Relaxed surfaces of K2CdBr2F2 (I4/mmm)

Miller indices refer to the conventional cell with roughly a = 4.6 Å, c = 15.9 Å. A slab's termination, or an adsorbate's site, needn't be the most stable one. Unless it was free, the lattice is the bulk crystal's, which may come from another functional.

A (001) slab (4 Br, 2 Cd, 4 F and 4 K atoms), relaxed in r2SCAN+rVV10:
14
Lattice="4.5669 0 0 0 4.5669 0 0 0 28.9127" pbc="T T F"
Br 0 0 7.842
K 2.283 2.283 8.696
Cd 0 0 10.497
F 2.283 0 10.514
F 0 2.283 10.514
K 2.283 2.283 12.39
Br 0 0 13.164
Br 2.283 2.283 15.749
K 0 0 16.522
F 2.283 0 18.399
F 0 2.283 18.399
Cd 2.283 2.283 18.416
K 0 0 20.216
Br 2.283 2.283 21.071

A (001) slab (6 Br, 3 Cd, 6 F and 6 K atoms), relaxed in r2SCAN+rVV10 with the first 7 atoms held:
21
Lattice="4.5669 0 0 0 4.5669 0 0 0 36.8969" pbc="T T F"
Br 2.283 2.283 15.764
K 0 0 16.552
F 2.283 0 18.448
F 0 2.283 18.448
Cd 2.283 2.283 18.448
K 0 0 20.345
Br 2.283 2.283 21.133
Br 0 0 7.842
K 2.283 2.283 8.696
Cd 0 0 10.497
F 2.283 0 10.514
F 0 2.283 10.514
K 2.283 2.283 12.39
Br 0 0 13.164
Br 0 0 23.733
K 2.283 2.283 24.506
Cd 0 0 26.4
F 2.283 0 26.383
F 0 2.283 26.383
K 2.283 2.283 28.2
Br 0 0 29.055
